Relaxed structures from a DFT study of the CsCl-type RuAl(110) / one sheet of h-BN / CsCl-type RuAl(110) junction

They can include metastable forms and reference structures, such as a clean host or a free molecule. Learned potentials proposed many of the starting structures, and made any amorphous part.

The stack (50 Al, 12 B, 12 N and 50 Ru atoms), relaxed in r2SCAN+rVV10 under constraints:
124
Lattice="4.2705 0 0 0 14.9439 0 0 0 36" pbc="T T F"
Ru 2.135 0 6.5
Al 0 1.494 6.5
Ru 2.135 2.989 6.5
Al 0 4.483 6.5
Ru 2.135 5.978 6.5
Al 0 7.472 6.5
Ru 2.135 8.966 6.5
Al 0 10.461 6.5
Ru 2.135 11.955 6.5
Al 0 13.45 6.5
Ru 0 0 8.593
Al 2.135 1.494 8.593
Ru 0 2.989 8.593
Al 2.135 4.483 8.593
Ru 0 5.978 8.593
Al 2.135 7.472 8.593
Ru 0 8.966 8.593
Al 2.135 10.461 8.593
Ru 0 11.955 8.593
Al 2.135 13.45 8.593
Al 4.265 10.461 10.649
Ru 2.131 0.011 10.685
Al 4.267 1.503 10.678
Ru 2.132 2.989 10.707
Al 4.268 4.474 10.678
Ru 2.132 5.967 10.685
Al 4.266 7.454 10.66
Ru 2.13 8.953 10.662
Ru 2.131 11.969 10.662
Al 4.266 13.468 10.66
Ru 0.001 8.957 12.709
Al 2.145 10.461 12.725
Ru 0.001 11.965 12.71
Ru 4.269 0.01 12.753
Al 2.136 1.481 12.829
Ru 4.27 2.989 12.784
Al 2.136 4.496 12.829
Ru 4.27 5.968 12.753
Al 2.14 7.433 12.792
Al 2.139 13.489 12.792
Al 0.014 7.493 14.747
Al 0.019 10.46 14.722
Al 0.012 13.428 14.748
Al 0.005 1.462 14.831
Al 0.006 4.515 14.831
Ru 2.145 8.989 14.828
Ru 2.143 11.932 14.828
Ru 2.14 2.989 14.872
Ru 2.146 6.027 15.015
Ru 2.143 14.894 15.014
B 2.824 10.46 16.865
B 2.834 7.901 17.024
N 2.124 9.181 17.033
N 4.266 10.46 17.038
N 2.124 11.739 17.032
B 2.834 13.019 17.022
B 0.693 9.187 17.086
B 0.693 11.733 17.083
N 2.118 6.638 17.296
N 4.26 7.94 17.3
N 4.26 12.98 17.296
N 2.118 14.282 17.294
B 0.7 6.716 17.582
B 0.7 14.204 17.579
B 2.832 0.506 17.777
B 2.832 5.47 17.778
N 4.254 0.444 18.02
N 4.255 5.531 18.021
N 2.13 1.719 18.123
N 2.13 4.256 18.122
B 2.831 2.988 18.242
N 4.262 2.988 18.206
B 0.688 1.704 18.309
B 0.688 4.271 18.308
Ru 0.02 0.007 20.276
Ru 0.017 5.969 20.277
Ru 0.013 8.954 20.335
Ru 0.014 11.965 20.335
Al 2.156 1.487 20.445
Ru 4.267 2.988 20.396
Al 2.155 4.49 20.446
Al 2.148 7.458 20.438
Al 2.146 10.46 20.398
Al 2.15 13.462 20.438
Al 0.01 1.457 22.446
Al 0.009 4.519 22.447
Al 0.008 7.474 22.421
Al 0.007 10.46 22.402
Al 0.009 13.447 22.421
Ru 2.138 2.988 22.478
Ru 2.139 5.982 22.478
Ru 2.141 8.972 22.467
Ru 2.141 11.948 22.467
Ru 2.14 14.938 22.478
Ru 0.001 2.988 24.544
Ru 0.001 5.984 24.544
Al 2.138 7.475 24.548
Ru 0.003 8.969 24.524
Al 2.139 10.46 24.548
Ru 0.003 11.952 24.523
Al 2.138 13.445 24.548
Ru 0.002 14.936 24.544
Al 2.136 1.49 24.553
Al 2.136 4.486 24.553
Ru 2.14 -0.001 26.623
Al 0.005 1.494 26.623
Ru 2.14 2.988 26.623
Al 0.005 4.483 26.623
Ru 2.14 5.977 26.623
Al 0.005 7.471 26.623
Ru 2.14 8.966 26.623
Al 0.005 10.46 26.623
Ru 2.14 11.954 26.623
Al 0.005 13.449 26.623
Ru 0.005 -0.001 28.716
Al 2.14 1.494 28.716
Ru 0.005 2.988 28.716
Al 2.14 4.483 28.716
Ru 0.005 5.977 28.716
Al 2.14 7.471 28.716
Ru 0.005 8.966 28.716
Al 2.14 10.46 28.716
Ru 0.005 11.954 28.716
Al 2.14 13.449 28.716

The stack (50 Al, 12 B, 12 N and 50 Ru atoms), relaxed in r2SCAN+rVV10 under constraints:
124
Lattice="4.2705 0 0 0 14.9439 0 0 0 36" pbc="T T F"
Ru 2.135 0 6.5
Al 0 1.494 6.5
Ru 2.135 2.989 6.5
Al 0 4.483 6.5
Ru 2.135 5.978 6.5
Al 0 7.472 6.5
Ru 2.135 8.966 6.5
Al 0 10.461 6.5
Ru 2.135 11.955 6.5
Al 0 13.45 6.5
Ru 0 0 8.593
Al 2.135 1.494 8.593
Ru 0 2.989 8.593
Al 2.135 4.483 8.593
Ru 0 5.978 8.593
Al 2.135 7.472 8.593
Ru 0 8.966 8.593
Al 2.135 10.461 8.593
Ru 0 11.955 8.593
Al 2.135 13.45 8.593
Al 0.005 1.483 10.659
Ru 2.139 2.982 10.663
Al 0.004 4.487 10.651
Ru 2.138 5.995 10.665
Al 0.002 7.489 10.663
Ru 2.137 8.974 10.695
Al 0.002 10.463 10.677
Ru 2.138 11.947 10.704
Al 0.004 13.436 10.677
Ru 2.14 14.931 10.675
Ru 0.003 2.986 12.718
Al 2.122 4.514 12.731
Ru 4.263 5.989 12.716
Ru 0.005 14.937 12.739
Al 2.135 1.455 12.77
Al 2.123 7.502 12.813
Ru 4.267 8.973 12.763
Al 2.131 10.436 12.845
Ru 0.001 11.942 12.777
Al 2.136 13.448 12.808
Al 4.251 4.505 14.737
Al 4.249 7.45 14.743
Al 4.264 1.513 14.758
Ru 2.146 3.019 14.794
Al 4.261 10.419 14.841
Al 4.268 13.474 14.796
Ru 2.097 5.963 14.886
Ru 2.13 11.951 14.87
Ru 2.133 0.033 14.957
Ru 2.108 8.895 15.068
B 1.48 4.427 16.848
B 1.475 1.865 16.875
N 2.175 3.144 16.981
B 3.605 3.145 16.966
N 0.037 4.41 17.042
N 0.035 1.881 17.08
N 2.191 5.689 17.093
N 2.18 0.609 17.175
B 1.456 6.945 17.206
B 3.598 0.679 17.441
B 3.61 5.639 17.369
N 2.197 8.209 17.4
B 1.463 14.388 17.641
N 0.062 6.859 17.683
B 1.475 9.428 17.715
B 3.591 8.122 17.877
N 0.045 14.459 17.907
N 0.056 9.379 17.989
N 2.173 10.658 18.04
N 2.171 13.187 18.003
N 0.04 11.924 18.101
B 1.47 11.923 18.116
B 3.616 10.641 18.233
B 3.61 13.203 18.208
Ru 4.245 6.171 20.013
Ru 4.264 0.088 20.125
Ru 4.265 3.114 20.212
Al 2.126 4.646 20.241
Ru 4.234 9.102 20.196
Al 2.131 1.591 20.286
Al 2.116 7.615 20.339
Al 2.116 10.561 20.346
Ru 0.01 12.046 20.289
Al 2.127 13.553 20.324
Al 4.267 4.629 22.237
Ru 2.139 0.128 22.343
Al 0 1.617 22.274
Ru 2.136 3.124 22.305
Ru 2.132 6.092 22.319
Al 4.259 7.563 22.269
Al 4.269 13.61 22.312
Ru 2.128 9.076 22.366
Al 4.258 10.551 22.351
Ru 2.138 12.079 22.365
Ru 0.005 0.134 24.407
Al 2.139 1.629 24.405
Ru 0.003 3.118 24.378
Al 2.137 4.602 24.405
Ru 0.003 6.091 24.387
Al 2.137 7.576 24.419
Ru 0.002 9.07 24.417
Al 2.139 10.578 24.431
Ru 0.004 12.083 24.419
Al 2.141 13.582 24.424
Ru 2.135 0.121 26.489
Al 0 1.616 26.489
Ru 2.135 3.11 26.489
Al 0 4.604 26.489
Ru 2.135 6.099 26.489
Al 0 7.593 26.489
Ru 2.135 9.088 26.489
Al 0 10.582 26.489
Ru 2.135 12.076 26.489
Al 0 13.571 26.489
Ru 0 0.121 28.582
Al 2.135 1.616 28.582
Ru 0 3.11 28.582
Al 2.135 4.604 28.582
Ru 0 6.099 28.582
Al 2.135 7.593 28.582
Ru 0 9.088 28.582
Al 2.135 10.582 28.582
Ru 0 12.076 28.582
Al 2.135 13.571 28.582

The stack (50 Al, 12 B, 12 N and 50 Ru atoms), relaxed in r2SCAN+rVV10 under constraints:
124
Lattice="4.2705 0 0 0 14.9439 0 0 0 36" pbc="T T F"
Ru 2.135 0 6.5
Al 0 1.494 6.5
Ru 2.135 2.989 6.5
Al 0 4.483 6.5
Ru 2.135 5.978 6.5
Al 0 7.472 6.5
Ru 2.135 8.966 6.5
Al 0 10.461 6.5
Ru 2.135 11.955 6.5
Al 0 13.45 6.5
Ru 0 0 8.593
Al 2.135 1.494 8.593
Ru 0 2.989 8.593
Al 2.135 4.483 8.593
Ru 0 5.978 8.593
Al 2.135 7.472 8.593
Ru 0 8.966 8.593
Al 2.135 10.461 8.593
Ru 0 11.955 8.593
Al 2.135 13.45 8.593
Ru 2.131 0 10.674
Al 4.266 1.499 10.667
Ru 2.132 2.993 10.671
Al 4.268 4.484 10.67
Ru 2.134 5.976 10.686
Al 4.269 7.472 10.669
Ru 2.134 8.968 10.687
Al 4.268 10.46 10.67
Ru 2.133 11.951 10.671
Al 4.266 13.445 10.667
Ru 0.003 0 12.739
Ru 4.27 2.999 12.746
Ru 4.27 11.945 12.746
Al 2.14 1.528 12.776
Al 2.137 4.48 12.788
Ru 0.001 5.983 12.752
Al 2.136 7.472 12.78
Ru 0.001 8.961 12.752
Al 2.137 10.464 12.788
Al 2.141 13.416 12.776
Ru 2.142 0 14.836
Al 0.019 1.497 14.768
Al 0.002 4.478 14.81
Ru 2.132 5.989 14.849
Al 4.268 7.472 14.832
Ru 2.134 8.955 14.849
Al 0.004 10.466 14.81
Al 0.02 13.447 14.768
Ru 2.134 2.987 14.936
Ru 2.138 11.957 14.936
B 0.733 -0.001 17.035
N 2.166 -0.001 17.041
B 2.865 1.288 16.971
B 2.864 13.654 16.97
N 0.034 1.275 17.146
N 0.034 13.667 17.146
N 2.165 2.56 17.228
N 2.165 12.382 17.229
B 0.729 2.536 17.322
B 0.729 12.406 17.323
N 0.03 3.735 17.717
B 2.874 3.735 17.717
N 0.03 11.207 17.718
B 2.874 11.207 17.718
B 0.729 4.934 18.112
B 0.729 10.008 18.113
N 2.165 4.91 18.207
N 2.165 10.032 18.207
N 0.034 6.195 18.289
N 0.034 8.747 18.288
B 0.733 7.471 18.4
N 2.166 7.471 18.394
B 2.865 6.182 18.465
B 2.865 8.76 18.464
Ru 2.138 4.485 20.499
Ru 2.134 10.459 20.499
Al 4.268 0 20.603
Ru 2.134 1.483 20.586
Al 0.004 2.994 20.626
Ru 2.142 7.472 20.599
Al 0.002 11.95 20.626
Ru 2.132 13.461 20.586
Al 0.02 5.975 20.667
Al 0.019 8.969 20.667
Al 2.137 2.992 22.648
Al 2.137 11.952 22.648
Al 2.136 0 22.656
Ru 0.001 1.489 22.684
Ru 4.27 4.473 22.689
Al 2.141 5.944 22.659
Ru 0.003 7.472 22.697
Al 2.14 9 22.66
Ru 4.27 10.471 22.689
Ru 0.001 13.455 22.684
Ru 2.134 1.496 24.749
Ru 2.134 13.448 24.749
Al 4.269 0 24.766
Al 4.268 2.988 24.765
Ru 2.133 4.479 24.764
Al 4.266 5.973 24.768
Ru 2.131 7.472 24.761
Al 4.266 8.971 24.769
Ru 2.132 10.465 24.764
Al 4.268 11.956 24.765
Al 2.135 0 26.843
Ru 0 1.494 26.843
Al 2.135 2.989 26.843
Ru 0 4.483 26.843
Al 2.135 5.978 26.843
Ru 0 7.472 26.843
Al 2.135 8.966 26.843
Ru 0 10.461 26.843
Al 2.135 11.955 26.843
Ru 0 13.45 26.843
Al 0 0 28.935
Ru 2.135 1.494 28.935
Al 0 2.989 28.935
Ru 2.135 4.483 28.935
Al 0 5.978 28.935
Ru 2.135 7.472 28.935
Al 0 8.966 28.935
Ru 2.135 10.461 28.935
Al 0 11.955 28.935
Ru 2.135 13.45 28.935

The stack (50 Al, 12 B, 12 N and 50 Ru atoms, net moment 7.5 μB), relaxed in r2SCAN+rVV10 under constraints:
124
Lattice="4.2705 0 0 0 14.9439 0 0 0 36" pbc="T T F"
Ru 2.135 0 6.5
Al 0 1.494 6.5
Ru 2.135 2.989 6.5
Al 0 4.483 6.5
Ru 2.135 5.978 6.5
Al 0 7.472 6.5
Ru 2.135 8.966 6.5
Al 0 10.461 6.5
Ru 2.135 11.955 6.5
Al 0 13.45 6.5
Ru 0 0 8.593
Al 2.135 1.494 8.593
Ru 0 2.989 8.593
Al 2.135 4.483 8.593
Ru 0 5.978 8.593
Al 2.135 7.472 8.593
Ru 0 8.966 8.593
Al 2.135 10.461 8.593
Ru 0 11.955 8.593
Al 2.135 13.45 8.593
Al 4.266 10.461 10.649
Ru 2.132 0.01 10.684
Al 4.268 1.504 10.681
Ru 2.133 2.989 10.708
Al 4.268 4.473 10.681
Ru 2.132 5.968 10.684
Al 4.266 7.453 10.662
Ru 2.131 8.953 10.662
Ru 2.131 11.969 10.662
Al 4.267 13.468 10.662
Ru 0.002 8.956 12.711
Al 2.146 10.461 12.725
Ru 0.001 11.965 12.711
Ru 4.269 0.01 12.757
Al 2.136 1.477 12.821
Ru 0 2.989 12.795
Al 2.137 4.5 12.821
Ru 4.27 5.968 12.757
Al 2.141 7.433 12.792
Al 2.14 13.489 12.792
Al 0.019 10.46 14.722
Al 0.006 1.459 14.837
Al 0.007 4.519 14.837
Al 0.015 7.494 14.752
Ru 2.145 8.988 14.829
Ru 2.143 11.933 14.829
Al 0.013 13.427 14.752
Ru 2.14 2.989 14.872
Ru 2.147 6.021 15.013
Ru 2.143 14.9 15.014
B 2.828 10.459 16.867
B 2.837 7.898 17.019
N 2.128 9.18 17.033
N 0 10.46 17.039
N 2.128 11.739 17.033
B 2.837 13.02 17.019
B 0.696 9.185 17.078
B 0.696 11.734 17.076
N 2.122 6.635 17.297
N 4.264 7.937 17.289
N 4.265 12.983 17.287
N 2.122 14.284 17.296
B 0.704 6.714 17.58
B 0.704 14.205 17.578
B 2.836 0.505 17.786
B 2.836 5.47 17.788
N 4.259 0.443 18.028
N 4.259 5.532 18.028
N 2.134 1.718 18.136
N 2.134 4.257 18.135
N 4.267 2.987 18.215
B 0.693 1.703 18.316
B 2.836 2.987 18.261
B 0.693 4.271 18.315
Ru 0.017 5.982 20.285
Ru 0.014 8.97 20.344
Ru 0.016 11.95 20.345
Ru 0.021 14.938 20.285
Ru 4.266 2.988 20.403
Al 2.149 7.457 20.441
Al 2.148 10.46 20.402
Al 2.151 13.463 20.441
Al 2.157 1.487 20.455
Al 2.156 4.49 20.455
Al 0.01 7.473 22.441
Al 0.009 10.46 22.443
Al 0.011 13.448 22.441
Al 0.012 1.455 22.455
Ru 2.139 2.988 22.489
Al 0.011 4.521 22.455
Ru 2.141 5.985 22.485
Ru 2.143 8.973 22.467
Ru 2.144 11.947 22.467
Ru 2.142 14.936 22.484
Ru 0.005 8.966 24.54
Ru 0.006 11.955 24.54
Al 2.138 1.49 24.562
Ru 0.003 2.988 24.555
Al 2.138 4.487 24.562
Ru 0.004 5.981 24.557
Al 2.14 7.476 24.557
Al 2.141 10.46 24.557
Al 2.14 13.444 24.556
Ru 0.004 14.939 24.557
Ru 2.142 -0.001 26.635
Al 0.007 1.494 26.635
Ru 2.142 2.988 26.635
Al 0.007 4.483 26.635
Ru 2.142 5.977 26.635
Al 0.007 7.471 26.635
Ru 2.142 8.966 26.635
Al 0.007 10.46 26.635
Ru 2.142 11.954 26.635
Al 0.007 13.449 26.635
Ru 0.007 -0.001 28.728
Al 2.142 1.494 28.728
Ru 0.007 2.988 28.728
Al 2.142 4.483 28.728
Ru 0.007 5.977 28.728
Al 2.142 7.471 28.728
Ru 0.007 8.966 28.728
Al 2.142 10.46 28.728
Ru 0.007 11.954 28.728
Al 2.142 13.449 28.728

One of the parted halves (25 Al, 12 B, 12 N and 25 Ru atoms), relaxed in r2SCAN+rVV10 with the first 20 atoms held:
74
Lattice="4.2705 0 0 0 14.9439 0 0 0 36" pbc="T T F"
Ru 2.135 0 6.5
Al 0 1.494 6.5
Ru 2.135 2.989 6.5
Al 0 4.483 6.5
Ru 2.135 5.978 6.5
Al 0 7.472 6.5
Ru 2.135 8.966 6.5
Al 0 10.461 6.5
Ru 2.135 11.955 6.5
Al 0 13.45 6.5
Ru 0 0 8.593
Al 2.135 1.494 8.593
Ru 0 2.989 8.593
Al 2.135 4.483 8.593
Ru 0 5.978 8.593
Al 2.135 7.472 8.593
Ru 0 8.966 8.593
Al 2.135 10.461 8.593
Ru 0 11.955 8.593
Al 2.135 13.45 8.593
Ru 2.129 0.006 10.683
Al 4.264 1.499 10.675
Ru 2.13 2.989 10.704
Al 4.265 4.478 10.675
Ru 2.13 5.972 10.683
Al 4.263 7.46 10.661
Ru 2.128 8.957 10.665
Al 4.263 10.461 10.65
Ru 2.128 11.964 10.665
Al 4.263 13.461 10.661
Ru 4.265 0.002 12.746
Ru 4.265 5.974 12.746
Ru 4.268 8.963 12.713
Al 2.139 10.461 12.746
Ru 4.268 11.958 12.713
Al 2.131 1.473 12.82
Ru 4.266 2.988 12.773
Al 2.131 4.503 12.82
Al 2.135 7.449 12.794
Al 2.134 13.472 12.795
Al 0.006 7.5 14.749
Al 0.014 10.46 14.733
Al 0.004 13.42 14.748
Al 4.264 1.46 14.817
Al 4.265 4.517 14.816
Ru 2.128 2.989 14.852
Ru 2.139 8.99 14.86
Ru 2.138 11.93 14.861
Ru 2.131 6.029 14.978
Ru 2.127 14.892 14.978
B 2.843 10.457 16.941
B 2.849 7.886 17.127
B 0.704 9.173 17.132
N 2.14 9.17 17.091
B 0.705 11.741 17.133
N 2.141 11.745 17.092
B 2.849 13.028 17.132
N 0.011 10.457 17.15
N 2.136 6.621 17.377
N 0.007 7.914 17.351
N 0.008 13 17.355
N 2.137 14.293 17.381
B 0.703 6.661 17.539
B 0.703 14.253 17.543
B 2.848 0.537 17.836
B 2.848 5.433 17.832
N 0.002 0.501 17.95
N 0.002 5.469 17.946
B 0.708 1.737 18.175
N 2.135 1.733 18.202
B 0.708 4.233 18.173
N 2.135 4.238 18.199
N 0.001 2.985 18.301
B 2.843 2.985 18.266

One of the parted halves (25 Al, 12 B, 12 N and 25 Ru atoms, net moment 3.8 μB), relaxed in r2SCAN+rVV10 with the first 20 atoms held:
74
Lattice="4.2705 0 0 0 14.9439 0 0 0 36" pbc="T T F"
Ru 2.135 0 6.5
Al 0 1.494 6.5
Ru 2.135 2.989 6.5
Al 0 4.483 6.5
Ru 2.135 5.978 6.5
Al 0 7.472 6.5
Ru 2.135 8.966 6.5
Al 0 10.461 6.5
Ru 2.135 11.955 6.5
Al 0 13.45 6.5
Ru 0 0 8.593
Al 2.135 1.494 8.593
Ru 0 2.989 8.593
Al 2.135 4.483 8.593
Ru 0 5.978 8.593
Al 2.135 7.472 8.593
Ru 0 8.966 8.593
Al 2.135 10.461 8.593
Ru 0 11.955 8.593
Al 2.135 13.45 8.593
Ru 2.132 0.004 10.682
Al 4.267 1.502 10.68
Ru 2.133 2.989 10.706
Al 4.268 4.477 10.68
Ru 2.132 5.974 10.683
Al 4.266 7.459 10.663
Ru 2.131 8.958 10.667
Al 4.265 10.461 10.652
Ru 2.131 11.964 10.667
Al 4.266 13.462 10.663
Ru 0.001 8.964 12.715
Ru 0.001 11.958 12.716
Ru 4.268 0.003 12.751
Al 2.134 1.468 12.81
Ru 4.27 2.99 12.789
Al 2.135 4.51 12.812
Ru 4.269 5.974 12.753
Al 2.139 7.451 12.798
Al 2.143 10.461 12.753
Al 2.138 13.472 12.797
Al 0.02 10.461 14.736
Al 4.269 1.455 14.825
Al 0 4.523 14.828
Al 0.011 7.504 14.752
Al 0.01 13.42 14.752
Ru 2.133 2.989 14.852
Ru 2.145 8.989 14.87
Ru 2.144 11.934 14.869
Ru 2.137 6.023 14.982
Ru 2.133 14.901 14.982
B 2.855 10.466 16.955
N 2.151 9.179 17.107
B 0.715 11.75 17.144
N 2.151 11.754 17.101
B 2.86 13.037 17.142
B 2.86 7.897 17.165
B 0.715 9.183 17.155
N 0.022 10.466 17.167
N 2.147 6.634 17.414
N 0.018 7.926 17.384
N 0.019 13.01 17.364
N 2.148 14.303 17.391
B 0.714 6.674 17.575
B 0.714 14.262 17.553
B 2.859 0.546 17.847
B 2.859 5.446 17.866
N 0.014 0.51 17.96
N 0.013 5.48 17.977
B 0.72 1.746 18.189
N 2.147 1.741 18.214
B 0.719 4.243 18.199
N 2.147 4.248 18.227
N 0.013 2.994 18.321
B 2.854 2.994 18.287

One of the parted halves (25 Al and 25 Ru atoms), relaxed in r2SCAN+rVV10 with the first 20 atoms held:
50
Lattice="4.2705 0 0 0 14.9439 0 0 0 36" pbc="T T F"
Ru 2.142 -0.001 26.635
Al 0.007 1.494 26.635
Ru 2.142 2.988 26.635
Al 0.007 4.483 26.635
Ru 2.142 5.977 26.635
Al 0.007 7.471 26.635
Ru 2.142 8.966 26.635
Al 0.007 10.46 26.635
Ru 2.142 11.954 26.635
Al 0.007 13.449 26.635
Ru 0.007 -0.001 28.728
Al 2.142 1.494 28.728
Ru 0.007 2.988 28.728
Al 2.142 4.483 28.728
Ru 0.007 5.977 28.728
Al 2.142 7.471 28.728
Ru 0.007 8.966 28.728
Al 2.142 10.46 28.728
Ru 0.007 11.954 28.728
Al 2.142 13.449 28.728
Ru 0.006 -0.001 20.386
Al 2.142 1.493 20.409
Ru 0.006 2.988 20.385
Al 2.142 4.482 20.409
Ru 0.007 5.977 20.386
Al 2.142 7.471 20.41
Ru 0.007 8.966 20.386
Al 2.142 10.46 20.41
Ru 0.007 11.955 20.386
Al 2.142 13.449 20.41
Ru 2.142 -0.001 22.481
Al 0.007 1.494 22.459
Ru 2.142 2.988 22.481
Al 0.007 4.482 22.459
Ru 2.142 5.977 22.481
Al 0.007 7.471 22.458
Ru 2.142 8.966 22.482
Al 0.007 10.46 22.459
Ru 2.142 11.954 22.482
Al 0.007 13.449 22.459
Ru 0.007 5.977 24.55
Ru 0.007 8.965 24.55
Ru 0.007 -0.001 24.55
Al 2.142 1.494 24.559
Ru 0.007 2.988 24.55
Al 2.142 4.482 24.558
Al 2.142 7.471 24.559
Al 2.142 10.46 24.559
Ru 0.007 11.955 24.55
Al 2.142 13.449 24.559

One of the parted halves (25 Al and 25 Ru atoms, net moment 4.8 μB), relaxed in r2SCAN+rVV10 with the first 20 atoms held:
50
Lattice="4.2705 0 0 0 14.9439 0 0 0 36" pbc="T T F"
Ru 2.142 -0.001 26.635
Al 0.007 1.494 26.635
Ru 2.142 2.988 26.635
Al 0.007 4.483 26.635
Ru 2.142 5.977 26.635
Al 0.007 7.471 26.635
Ru 2.142 8.966 26.635
Al 0.007 10.46 26.635
Ru 2.142 11.954 26.635
Al 0.007 13.449 26.635
Ru 0.007 -0.001 28.728
Al 2.142 1.494 28.728
Ru 0.007 2.988 28.728
Al 2.142 4.483 28.728
Ru 0.007 5.977 28.728
Al 2.142 7.471 28.728
Ru 0.007 8.966 28.728
Al 2.142 10.46 28.728
Ru 0.007 11.954 28.728
Al 2.142 13.449 28.728
Ru 0.01 0 20.382
Al 2.145 1.493 20.405
Ru 0.009 2.988 20.382
Al 2.143 4.483 20.405
Ru 0.007 5.977 20.382
Al 2.142 7.472 20.406
Ru 0.007 8.965 20.382
Al 2.144 10.46 20.406
Ru 0.01 11.954 20.382
Al 2.145 13.449 20.406
Ru 2.144 0 22.476
Al 0.009 1.494 22.463
Ru 2.144 2.988 22.475
Al 0.008 4.483 22.463
Ru 2.143 5.977 22.476
Al 0.008 7.471 22.462
Ru 2.143 8.966 22.476
Al 0.008 10.46 22.462
Ru 2.143 11.954 22.477
Al 0.008 13.449 22.463
Ru 0.007 0 24.551
Al 2.142 1.494 24.556
Ru 0.007 2.988 24.551
Al 2.142 4.483 24.556
Ru 0.007 5.977 24.551
Al 2.142 7.471 24.556
Ru 0.007 8.966 24.551
Al 2.142 10.46 24.556
Ru 0.007 11.954 24.551
Al 2.142 13.449 24.556
